Relaxed point defects in Ag2CdO4 (I41/amd)

Each is one defect in a periodic cell, named by the atoms that it adds and removes. Nearby atoms may have rearranged, and its site needn't be the most stable one. Unless it was free, the lattice is the bulk crystal's, which may come from another functional.

Cd in place of one O atom (Ag20Cd11O39, charge +2), loosely relaxed in r2SCAN:
70
Lattice="8.8654 2.9551 -5.7654 -2.9551 8.8654 -5.7654 8.8654 2.9551 5.7654" pbc="T T T"
O 5.876 9.007 -8.814
O 5.864 11.707 -8.778
Ag 4.379 10.341 -8.668
Ag 7.359 10.356 -8.685
O 8.852 11.696 -8.58
Cd 5.893 7.269 -7.428
Cd 11.5 13.281 -7.214
O 13.467 13.418 -6.132
O 4.28 10.385 -6.02
O 7.546 10.425 -6.025
Ag 8.926 8.985 -5.879
O 10.262 10.473 -5.851
O 4.394 7.535 -5.768
O 7.453 7.59 -5.827
Ag 2.925 8.939 -5.826
O 7.474 4.591 -5.656
Ag 3.023 5.995 -5.703
Ag 8.822 6.074 -5.657
O 10.232 7.491 -5.669
Ag 8.852 11.908 -5.692
Ag 8.829 3.116 -5.643
O 1.634 7.435 -5.583
Cd 5.927 9.279 -5.128
Cd 11.809 10.29 -4.293
Cd 5.835 4.461 -4.195
O 14.776 8.695 -3.13
O 8.933 8.716 -2.958
O 5.937 8.812 -2.974
O 2.947 2.864 -2.936
O 2.979 6.048 -2.881
Ag 13.353 7.326 -2.881
Ag 1.462 7.383 -2.876
O 2.934 8.75 -2.943
O 8.783 11.904 -2.93
O 5.851 2.816 -2.761
O -0.031 6.042 -2.828
O 8.878 6.028 -2.834
Ag 10.4 7.346 -2.814
Ag 4.42 7.424 -2.793
Ag 7.436 7.403 -2.797
O 11.879 8.702 -2.769
O 11.767 11.927 -2.805
O 11.88 5.982 -2.676
O 5.917 6.095 -2.716
Cd 5.907 10.911 -2.416
Cd 9.134 10.307 -1.469
Cd 8.878 4.349 -1.382
Cd 2.996 4.401 -1.388
O 7.183 10.479 -0.361
O 4.519 1.545 -0.097
Ag 5.906 3.011 0.011
O 4.566 7.451 -0.019
O 7.258 7.466 -0.039
O 10.501 7.51 -0.036
O 13.206 7.451 -0.037
Ag 5.9 8.943 -0.035
O 1.301 1.642 0.129
O 7.275 4.473 0.132
Ag 5.919 5.964 0.053
Ag 11.812 6 0.091
O 4.559 4.484 0.152
O 10.441 4.52 0.18
O 13.152 4.514 0.25
Cd 8.881 7.402 1.437
Cd 3.017 1.513 1.494
O 5.974 2.993 2.787
Ag 7.47 4.377 2.846
Ag 10.261 4.433 2.914
Ag 13.23 4.415 2.914
O 8.839 5.778 2.935

Cd in place of one O atom (Ag20Cd11O39, charge -2), relaxed in r2SCAN:
70
Lattice="8.8654 2.9551 -5.7654 -2.9551 8.8654 -5.7654 8.8654 2.9551 5.7654" pbc="T T T"
O 5.878 8.963 -8.789
O 5.875 11.712 -8.788
Ag 4.402 10.326 -8.697
Ag 7.355 10.329 -8.726
O 8.829 11.697 -8.625
Cd 5.948 7.201 -7.392
Cd 11.553 13.251 -7.196
O 13.479 13.382 -6.114
O 4.307 10.395 -6.033
O 7.514 10.491 -6.036
Ag 8.928 9.056 -5.881
O 10.285 10.539 -5.852
O 4.429 7.576 -5.758
O 7.451 7.658 -5.805
Ag 2.945 8.951 -5.837
O 7.41 4.752 -5.738
Ag 3.029 6.015 -5.682
Ag 8.837 6.144 -5.679
Ag 8.849 11.95 -5.692
Ag 8.845 3.212 -5.609
O 1.634 7.477 -5.596
O 10.252 7.577 -5.648
Cd 5.938 9.315 -5.092
Cd 11.828 10.26 -4.292
Cd 5.882 4.479 -4.219
O 14.712 8.702 -3.126
O 3.009 2.907 -2.972
O 8.935 8.731 -2.952
O 5.945 8.816 -2.963
O 8.86 11.908 -2.959
O -0.056 5.989 -2.875
O 2.929 6.015 -2.873
Ag 13.309 7.321 -2.869
Ag 1.424 7.355 -2.905
O 2.886 8.728 -2.938
O 5.911 2.834 -2.797
O 8.872 5.997 -2.847
Ag 10.381 7.338 -2.807
Ag 4.403 7.403 -2.788
Ag 7.438 7.4 -2.788
O 11.795 11.914 -2.831
O 11.833 5.953 -2.659
O 5.94 6.077 -2.719
O 11.839 8.719 -2.738
Cd 5.958 10.905 -2.314
Cd 9.113 10.332 -1.463
Cd 2.964 4.348 -1.4
Cd 8.878 4.339 -1.388
O 7.201 10.435 -0.353
O 4.506 1.513 -0.12
O 4.521 7.365 -0.055
O 7.313 7.38 -0.057
Ag 5.91 8.873 -0.05
O 1.395 1.807 0.049
Ag 5.897 2.998 0.006
O 13.216 7.449 -0.019
O 10.475 7.514 0.002
O 4.534 4.473 0.139
O 7.283 4.458 0.117
Ag 5.918 5.938 0.051
Ag 11.801 6.018 0.108
O 10.416 4.541 0.178
O 13.162 4.548 0.234
Cd 3.007 1.532 1.477
Cd 8.873 7.233 1.474
O 5.871 2.951 2.778
Ag 7.461 4.27 2.888
Ag 13.26 4.441 2.885
Ag 10.227 4.367 2.967
O 8.792 5.802 3.078

Cd in place of one O atom (Ag20Cd11O39, charge +1, atomic moments summing to 0.9 μB), loosely relaxed in r2SCAN:
70
Lattice="8.8654 2.9551 -5.7654 -2.9551 8.8654 -5.7654 8.8654 2.9551 5.7654" pbc="T T T"
O 5.901 9.003 -8.813
O 5.885 11.714 -8.784
Ag 4.406 10.341 -8.67
Ag 7.375 10.358 -8.694
O 8.862 11.705 -8.583
Cd 5.912 7.244 -7.436
Cd 11.502 13.308 -7.222
O 13.469 13.415 -6.122
O 4.283 10.384 -6.016
O 7.548 10.423 -6.025
Ag 8.93 8.985 -5.881
O 4.396 7.533 -5.772
O 7.451 7.594 -5.827
Ag 2.928 8.937 -5.828
O 10.268 10.472 -5.844
Ag 3.018 5.995 -5.699
Ag 8.823 6.07 -5.671
O 10.235 7.492 -5.673
Ag 8.854 11.907 -5.686
Ag 8.834 3.114 -5.646
O 7.474 4.588 -5.642
O 1.631 7.437 -5.587
Cd 5.928 9.276 -5.126
Cd 11.822 10.297 -4.284
Cd 5.823 4.452 -4.192
O 14.706 8.716 -3.154
O 3.014 2.895 -2.98
O 8.904 8.724 -2.959
O 5.93 8.817 -2.971
O 8.856 11.9 -2.962
Ag 4.394 1.475 -2.857
O 2.975 6.05 -2.871
Ag 13.315 7.341 -2.88
Ag 1.466 7.387 -2.878
O 2.937 8.756 -2.932
O 5.894 2.824 -2.753
O -0.02 6.042 -2.843
O 8.856 6.025 -2.837
Ag 4.416 7.425 -2.789
Ag 7.418 7.402 -2.796
Ag 10.371 7.352 -2.81
O 11.833 8.717 -2.756
O 11.801 11.928 -2.799
O 11.837 5.985 -2.662
O 5.908 6.089 -2.72
Cd 5.919 10.932 -2.439
Cd 9.143 10.331 -1.488
Cd 8.878 4.348 -1.388
Cd 2.985 4.363 -1.41
O 7.192 10.478 -0.361
O 4.519 1.541 -0.096
Ag 5.905 3.011 0.012
O 4.566 7.455 -0.022
O 7.266 7.462 -0.031
O 10.492 7.508 -0.015
O 13.201 7.452 -0.033
Ag 5.908 8.943 -0.033
O 1.307 1.641 0.142
O 4.554 4.483 0.136
O 7.274 4.473 0.118
Ag 5.918 5.964 0.055
Ag 11.807 5.998 0.097
O 10.44 4.515 0.168
O 13.154 4.514 0.244
Cd 3.026 1.534 1.503
Cd 8.875 7.33 1.476
O 5.89 2.986 2.762
Ag 7.465 4.33 2.848
Ag 10.252 4.39 2.915
O 8.826 5.809 3.026

Cd in place of one O atom (Ag20Cd11O39, charge -1, atomic moments summing to 0.9 μB), loosely relaxed in r2SCAN:
70
Lattice="8.8654 2.9551 -5.7654 -2.9551 8.8654 -5.7654 8.8654 2.9551 5.7654" pbc="T T T"
O 5.889 8.965 -8.796
O 5.871 11.699 -8.787
Ag 4.394 10.314 -8.691
Ag 7.355 10.332 -8.718
O 8.832 11.694 -8.622
Cd 5.942 7.207 -7.399
Cd 11.523 13.249 -7.203
O 13.457 13.346 -6.108
O 4.307 10.411 -6.022
O 7.521 10.478 -6.02
Ag 8.926 9.05 -5.879
O 10.279 10.521 -5.852
O 4.427 7.565 -5.76
O 7.455 7.659 -5.812
Ag 2.951 8.957 -5.827
O 7.432 4.736 -5.731
Ag 3.028 6.011 -5.688
Ag 8.842 6.145 -5.683
O 10.256 7.585 -5.66
Ag 8.847 11.952 -5.679
Ag 8.836 3.169 -5.578
O 1.64 7.481 -5.588
Cd 5.935 9.301 -5.089
Cd 11.818 10.256 -4.291
Cd 5.881 4.482 -4.213
O 14.696 8.718 -3.154
O 3.012 2.892 -2.978
O 2.872 8.747 -2.962
O 8.96 8.72 -2.976
O 5.938 8.823 -2.959
O -0.046 6.008 -2.867
O 2.915 6.016 -2.885
Ag 13.323 7.319 -2.868
Ag 1.431 7.365 -2.901
O 8.842 11.884 -2.943
O 5.888 2.815 -2.799
O 8.895 5.985 -2.849
Ag 10.389 7.326 -2.81
Ag 4.389 7.414 -2.788
Ag 7.445 7.396 -2.801
O 11.782 11.903 -2.817
O 11.852 5.956 -2.651
O 5.92 6.088 -2.715
O 11.843 8.702 -2.747
Cd 5.927 10.909 -2.318
Cd 9.134 10.295 -1.466
Cd 8.89 4.328 -1.389
Cd 2.968 4.356 -1.409
O 7.213 10.401 -0.347
O 4.521 1.536 -0.108
Ag 5.908 8.897 -0.053
Ag 5.906 3.006 0.005
Ag 5.916 5.951 0.044
O 4.542 7.412 -0.039
O 7.287 7.418 -0.049
O 13.219 7.445 -0.028
O 10.472 7.509 -0.023
O 1.373 1.769 0.055
O 4.543 4.473 0.138
O 7.282 4.464 0.118
Ag 11.805 6.024 0.104
O 10.418 4.561 0.182
O 13.161 4.559 0.248
Cd 3.002 1.537 1.477
Cd 8.875 7.276 1.465
O 5.889 2.955 2.779
Ag 7.46 4.31 2.885
Ag 13.249 4.417 2.898
Ag 10.24 4.382 2.964
O 8.812 5.81 3.058

Cd in place of one Ag atom (Ag47Cd25O96, charge -1), relaxed in r2SCAN:
168
Lattice="-8.8654 -8.8654 -5.7654 8.8654 -8.8654 -5.7654 5.9103 -5.9103 11.5308" pbc="T T T"
O -0.002 -14.642 -8.699
Ag -1.479 -13.285 -8.628
Ag 1.478 -13.284 -8.628
O -2.954 -14.648 -8.528
O 2.953 -14.648 -8.528
Cd 0.001 -16.303 -7.264
O 1.594 -19.21 -5.857
Ag 2.952 -17.732 -5.782
Ag -2.949 -14.764 -5.768
Ag 2.948 -14.777 -5.769
O -4.31 -13.289 -5.822
O -1.585 -13.293 -5.829
O 1.588 -13.3 -5.831
O 4.305 -13.295 -5.824
Ag -2.945 -11.818 -5.752
Ag 2.945 -11.819 -5.757
Ag -2.942 -8.866 -5.762
O 1.586 -16.263 -5.728
O 4.307 -16.253 -5.705
O -4.297 -10.342 -5.685
O -1.581 -10.346 -5.674
O 1.583 -10.345 -5.678
O 4.297 -10.339 -5.694
O 7.448 -10.578 -5.643
Cd -5.942 -7.317 -4.353
Cd 5.938 -7.313 -4.358
Cd 0.003 -13.301 -4.311
Cd 5.953 -13.257 -4.349
Cd 0.002 -7.395 -4.329
O 8.864 -8.961 -3.128
O 2.948 -14.901 -2.957
O 8.863 -11.7 -2.981
Ag -7.388 -10.335 -2.952
Ag 7.384 -10.335 -2.959
O -2.952 -8.983 -2.959
O 2.948 -8.98 -2.965
O -2.962 -5.8 -2.97
O 2.961 -5.801 -2.97
O 2.959 -17.623 -2.947
Ag 1.479 -16.266 -2.877
Ag 4.433 -16.254 -2.895
O -2.961 -11.698 -2.935
O 2.957 -11.698 -2.944
Ag -4.439 -10.335 -2.891
Ag -1.478 -10.344 -2.873
Ag 1.476 -10.344 -2.876
Ag 4.434 -10.333 -2.9
O -5.916 -8.972 -2.875
O 5.912 -8.97 -2.883
Ag -4.433 -4.432 -2.883
Ag 4.433 -4.432 -2.883
O -0.007 -17.619 -2.817
O 5.91 -17.614 -2.818
O 0.005 -14.902 -2.799
O 5.909 -14.89 -2.839
O -5.918 -11.697 -2.785
O -0.001 -11.707 -2.793
O 5.912 -11.695 -2.795
O -0.001 -8.983 -2.806
O 0 -5.806 -2.811
Cd 2.998 -19.249 -1.423
Cd -2.955 -13.297 -1.426
Cd 2.95 -13.307 -1.44
Cd 8.871 -13.279 -1.448
Cd -2.947 -7.378 -1.439
Cd 2.941 -7.381 -1.439
O 4.49 -21.929 -0.126
O 1.358 -16.272 -0.064
O 7.286 -16.151 -0.092
O 4.536 -16.149 -0.098
O -1.37 -10.412 -0.071
O 1.367 -10.41 -0.076
O -4.551 -10.342 -0.075
O 4.542 -10.299 -0.091
O 7.281 -10.302 -0.105
O -1.376 -4.572 -0.127
O 1.377 -4.573 -0.125
Ag 5.908 -20.549 0.029
Ag 5.91 -17.619 0.005
O -1.375 -16.264 -0.041
Ag -0.003 -14.804 0.023
Ag 5.912 -14.695 -0.006
Ag 0 -11.874 0.019
Ag 5.91 -11.766 -0.019
Ag -0.002 -8.946 0.006
Ag 5.913 -8.836 -0.023
O 7.285 -7.376 0.04
Ag 0 -6.021 -0.005
Ag 0.002 -3.091 -0.03
Cd 0 0 0.002
O 4.533 -19.067 0.124
O 7.286 -19.069 0.127
O -1.371 -13.338 0.105
O 1.368 -13.341 0.091
O 10.46 -13.298 0.075
O 4.543 -13.23 0.076
O 7.28 -13.228 0.071
O -1.376 -7.49 0.092
O 1.374 -7.492 0.098
O 4.551 -7.368 0.064
O 1.42 -1.712 0.126
Cd 2.969 -16.259 1.439
Cd 8.856 -16.261 1.439
Cd -2.961 -10.361 1.448
Cd 2.96 -10.333 1.44
Cd 8.865 -10.344 1.426
Cd 2.912 -4.392 1.423
O 5.91 -17.834 2.811
O 5.91 -14.657 2.806
O -0.003 -11.945 2.796
O 5.91 -11.933 2.793
O 11.828 -11.943 2.785
O 0 -8.75 2.838
O 5.904 -8.738 2.799
O 0 -6.026 2.818
O 5.916 -6.021 2.816
O -0.003 -14.671 2.883
O 11.826 -14.668 2.875
Ag 1.476 -13.308 2.899
Ag 4.433 -13.296 2.876
Ag 7.387 -13.296 2.873
Ag 10.349 -13.305 2.891
O 2.953 -11.942 2.944
O 8.871 -11.942 2.935
Ag -1.478 -7.387 2.882
Ag 1.477 -7.385 2.895
Ag 4.43 -7.374 2.877
Ag 7.387 -7.387 2.883
O 2.95 -6.017 2.947
O 2.949 -17.839 2.969
O 8.872 -17.84 2.97
O 2.962 -14.66 2.965
O 8.861 -14.657 2.959
Ag -1.474 -13.306 2.959
Ag 13.298 -13.305 2.952
O -2.953 -11.94 2.981
O 2.961 -8.739 2.958
O -2.955 -14.679 3.127
Cd 5.908 -16.245 4.329
Cd -0.042 -10.383 4.348
Cd 5.907 -10.34 4.311
Cd -0.028 -16.327 4.358
Cd 11.853 -16.322 4.353
O -1.537 -13.062 5.643
O 1.614 -13.301 5.694
O 4.328 -13.296 5.678
O 7.492 -13.295 5.674
O 10.207 -13.298 5.685
O 1.603 -7.387 5.705
O 4.324 -7.377 5.727
Ag 8.853 -14.774 5.762
Ag 2.965 -11.821 5.757
Ag 8.855 -11.822 5.752
O 10.22 -10.351 5.822
O 1.605 -10.346 5.825
O 4.322 -10.34 5.831
O 7.495 -10.347 5.829
Ag 2.962 -8.864 5.769
Ag 8.859 -8.876 5.768
Ag 2.958 -5.908 5.782
Ag 2.955 -2.955 5.765
O 4.316 -4.43 5.857
Cd 5.909 -7.337 7.263
O 2.958 -8.992 8.529
O 8.864 -8.993 8.528
Ag 4.433 -10.356 8.628
Ag 7.389 -10.356 8.627
O 5.912 -8.999 8.699
